Relaxed structures: Im-3m Nb(111) on P-3m1 MgO2H2(0001)

4 cells of Nb(111) on 9 of MgO2H2(0001), with [1-10] along [11-20]; the film is strained by +0.4% and +0.4% in the plane and −0.6% along its normal. The learned potential PET-MAD placed the film on the substrate, for up to three pairs of terminations. DFT then relaxed up to 6 Å on each side of the interface, with the rest of the substrate held and the rest of the film rigid, and the same atoms of each slab alone.

The interface (H72Mg36Nb52O72), relaxed in r2SCAN+rVV10:
232
Lattice="9.3592 0 0 -4.6796 8.1053 0 0 0 43.2" pbc="T T F"
H 1.571 0.891 6.653
H 4.691 0.891 6.653
H 7.81 0.891 6.653
H 0.011 3.593 6.653
H 3.131 3.593 6.653
H 6.251 3.593 6.653
H -1.549 6.295 6.653
H 1.571 6.295 6.653
H 4.691 6.295 6.653
O 1.565 0.896 7.608
O 4.685 0.896 7.608
O 7.804 0.896 7.608
O 0.005 3.598 7.608
O 3.125 3.598 7.608
O 6.244 3.598 7.608
O -1.555 6.3 7.608
O 1.565 6.3 7.608
O 4.685 6.3 7.608
Mg -1.555 2.698 8.632
Mg 1.565 2.698 8.632
Mg 4.684 2.698 8.632
Mg -3.115 5.399 8.632
Mg 0.005 5.399 8.632
Mg 3.124 5.399 8.632
Mg -4.675 8.101 8.632
Mg -1.555 8.101 8.632
Mg 1.565 8.101 8.632
O 0.007 1.796 9.678
O 3.126 1.796 9.678
O 6.246 1.796 9.678
O -1.553 4.498 9.678
O 1.567 4.498 9.678
O 4.686 4.498 9.678
O -3.113 7.2 9.678
O 0.007 7.2 9.678
O 3.126 7.2 9.678
H 0.002 1.798 10.637
H 3.122 1.798 10.637
H 6.242 1.798 10.637
H -1.558 4.5 10.637
H 1.562 4.5 10.637
H 4.682 4.5 10.637
H -3.118 7.202 10.637
H 0.002 7.202 10.637
H 3.122 7.202 10.637
H 1.56 0.901 11.258
H 4.68 0.901 11.258
H 7.799 0.901 11.258
H 0 3.602 11.258
H 3.12 3.602 11.258
H 6.239 3.602 11.258
H -1.56 6.304 11.258
H 1.56 6.304 11.258
H 4.68 6.304 11.258
O 1.56 0.901 12.223
O 4.68 0.901 12.223
O 7.799 0.901 12.223
O 0 3.602 12.223
O 3.12 3.602 12.223
O 6.239 3.602 12.223
O -1.56 6.304 12.223
O 1.56 6.304 12.223
O 4.68 6.304 12.223
Mg 0 0 13.261
Mg 3.12 0 13.261
Mg 6.239 0 13.261
Mg -1.56 2.702 13.261
Mg 1.56 2.702 13.261
Mg 4.68 2.702 13.261
Mg -3.12 5.404 13.261
Mg 0 5.404 13.261
Mg 3.12 5.404 13.261
O 0 1.801 14.299
O 3.12 1.801 14.299
O 6.239 1.801 14.299
O -1.56 4.503 14.299
O 1.56 4.503 14.299
O 4.68 4.503 14.299
O -3.12 7.205 14.299
O 0 7.205 14.299
O 3.12 7.205 14.299
H 0 1.801 15.263
H 3.12 1.801 15.263
H 6.239 1.801 15.263
H -1.56 4.503 15.263
H 1.56 4.503 15.263
H 4.68 4.503 15.263
H -3.12 7.205 15.263
H 0 7.205 15.263
H 3.12 7.205 15.263
H 1.56 0.901 15.832
H 4.68 0.901 15.832
H 7.799 0.901 15.832
H 0 3.602 15.832
H 3.12 3.602 15.832
H 6.239 3.602 15.832
H -1.56 6.304 15.832
H 1.56 6.304 15.832
H 4.68 6.304 15.832
O 1.56 0.901 16.797
O 4.68 0.901 16.797
O 7.799 0.901 16.797
O 0 3.602 16.797
O 3.12 3.602 16.797
O 6.239 3.602 16.797
O -1.56 6.304 16.797
O 1.56 6.304 16.797
O 4.68 6.304 16.797
Mg 0 0 17.834
Mg 3.12 0 17.834
Mg 6.239 0 17.834
Mg -1.56 2.702 17.834
Mg 1.56 2.702 17.834
Mg 4.68 2.702 17.834
Mg -3.12 5.404 17.834
Mg 0 5.404 17.834
Mg 3.12 5.404 17.834
O 0 1.801 18.872
O 3.12 1.801 18.872
O 6.239 1.801 18.872
O -1.56 4.503 18.872
O 1.56 4.503 18.872
O 4.68 4.503 18.872
O -3.12 7.205 18.872
O 0 7.205 18.872
O 3.12 7.205 18.872
H 0.018 1.791 19.833
H 3.1 1.789 19.833
H 6.241 1.788 19.833
H -1.547 4.508 19.833
H 1.562 4.519 19.833
H 4.663 4.512 19.833
H -3.119 7.23 19.833
H 0.003 7.203 19.833
H 3.11 7.196 19.833
H 1.555 6.308 20.32
H 4.645 0.901 20.458
H 7.842 0.897 20.461
H 0.025 3.567 20.462
H 3.099 3.569 20.456
H 6.238 3.604 20.476
H -1.578 6.333 20.459
H 4.7 6.338 20.456
H 1.553 0.905 20.57
O 1.56 6.304 21.281
O 4.673 0.902 21.419
O 7.809 0.903 21.422
O 0.003 3.594 21.423
O 3.118 3.596 21.417
O 6.241 3.602 21.439
O -1.564 6.309 21.42
O 4.684 6.31 21.416
O 1.555 0.903 21.53
Mg -1.526 2.682 22.422
Mg 4.645 2.683 22.427
Mg -3.121 5.444 22.425
Mg 0.025 5.419 22.38
Mg 3.096 5.418 22.379
Mg 1.559 8.076 22.38
Mg 1.562 2.722 22.563
Mg -1.547 8.098 22.563
Mg 4.663 8.094 22.562
O 1.56 4.566 23.419
O 0.052 7.175 23.423
O 3.065 7.174 23.418
O 0.022 1.788 23.591
O 3.108 1.797 23.564
O 6.241 1.806 23.566
O -1.565 4.499 23.568
O 4.684 4.501 23.563
O -3.122 7.219 23.567
H 6.255 2.495 24.307
H -2.161 4.143 24.305
H 5.283 4.16 24.302
H 1.556 4.78 24.378
H 0.239 7.062 24.382
H 2.879 7.066 24.377
H -0.35 2.004 24.477
H 3.422 1.97 24.479
H -3.114 6.851 24.479
Nb 1.485 0.933 25.725
Nb 6.203 0.939 25.811
Nb 3.933 4.923 25.819
Nb -0.838 4.95 25.812
Nb 1.555 3.592 26.649
Nb 3.896 7.648 26.649
Nb -0.817 7.666 26.634
Nb 6.226 3.6 26.69
Nb 3.862 2.244 27.425
Nb -0.807 2.256 27.417
Nb -3.14 6.324 27.425
Nb 1.533 6.308 27.375
Nb 1.54 0.901 28.432
Nb 6.229 0.878 28.473
Nb -0.774 4.957 28.475
Nb 3.884 4.951 28.478
Nb 1.567 3.587 29.371
Nb 6.248 3.587 29.391
Nb -0.778 7.643 29.359
Nb 3.907 7.639 29.371
Nb -0.766 2.232 30.316
Nb 3.9 2.231 30.317
Nb -3.112 6.297 30.318
Nb 1.563 6.291 30.302
Nb 1.598 0.868 31.258
Nb 6.277 0.868 31.258
Nb -0.742 4.92 31.258
Nb 3.937 4.92 31.258
Nb 1.596 3.57 32.197
Nb 6.276 3.57 32.197
Nb -0.744 7.622 32.197
Nb 3.936 7.622 32.197
Nb -0.745 2.219 33.149
Nb 3.934 2.219 33.149
Nb -3.085 6.272 33.149
Nb 1.594 6.272 33.149
Nb 1.595 0.869 34.058
Nb 6.275 0.869 34.058
Nb -0.745 4.921 34.058
Nb 3.935 4.921 34.058
Nb 1.6 3.57 35.115
Nb 6.28 3.57 35.115
Nb -0.74 7.622 35.115
Nb 3.94 7.622 35.115
Nb -0.741 2.219 35.918
Nb 3.938 2.219 35.918
Nb -3.081 6.272 35.918
Nb 1.599 6.272 35.918
Nb 1.595 0.869 36.605
Nb 6.275 0.869 36.605
Nb -0.745 4.922 36.605
Nb 3.935 4.922 36.605

The strained slab of Im-3m Nb(111) alone (Nb52), relaxed in r2SCAN+rVV10:
52
Lattice="9.3592 0 0 -4.6796 8.1053 0 0 0 24" pbc="T T F"
Nb 1.528 0.91 6.688
Nb 6.21 0.908 6.688
Nb -0.818 4.962 6.688
Nb 3.863 4.96 6.688
Nb 1.539 3.601 7.371
Nb 6.218 3.601 7.371
Nb -0.801 7.654 7.371
Nb 3.878 7.654 7.371
Nb -0.816 2.258 8.164
Nb 3.864 2.258 8.165
Nb -3.156 6.311 8.164
Nb 1.524 6.311 8.164
Nb 1.531 0.904 9.232
Nb 6.21 0.903 9.233
Nb -0.811 4.956 9.232
Nb 3.869 4.956 9.232
Nb 1.534 3.602 10.115
Nb 6.213 3.602 10.115
Nb -0.806 7.655 10.115
Nb 3.873 7.655 10.115
Nb -0.812 2.255 11.067
Nb 3.868 2.255 11.067
Nb -3.151 6.308 11.066
Nb 1.528 6.308 11.066
Nb 1.549 0.893 11.999
Nb 6.228 0.893 11.999
Nb -0.791 4.946 11.999
Nb 3.889 4.946 11.999
Nb 1.547 3.595 12.938
Nb 6.227 3.595 12.938
Nb -0.793 7.647 12.938
Nb 3.887 7.647 12.938
Nb -0.794 2.244 13.89
Nb 3.885 2.244 13.89
Nb -3.134 6.297 13.89
Nb 1.546 6.297 13.89
Nb 1.546 0.894 14.799
Nb 6.226 0.894 14.799
Nb -0.794 4.947 14.799
Nb 3.886 4.947 14.799
Nb 1.551 3.595 15.857
Nb 6.231 3.595 15.857
Nb -0.789 7.647 15.857
Nb 3.891 7.647 15.857
Nb -0.79 2.244 16.659
Nb 3.89 2.244 16.659
Nb -3.13 6.297 16.659
Nb 1.55 6.297 16.659
Nb 1.546 0.894 17.346
Nb 6.226 0.894 17.346
Nb -0.794 4.947 17.346
Nb 3.886 4.947 17.346
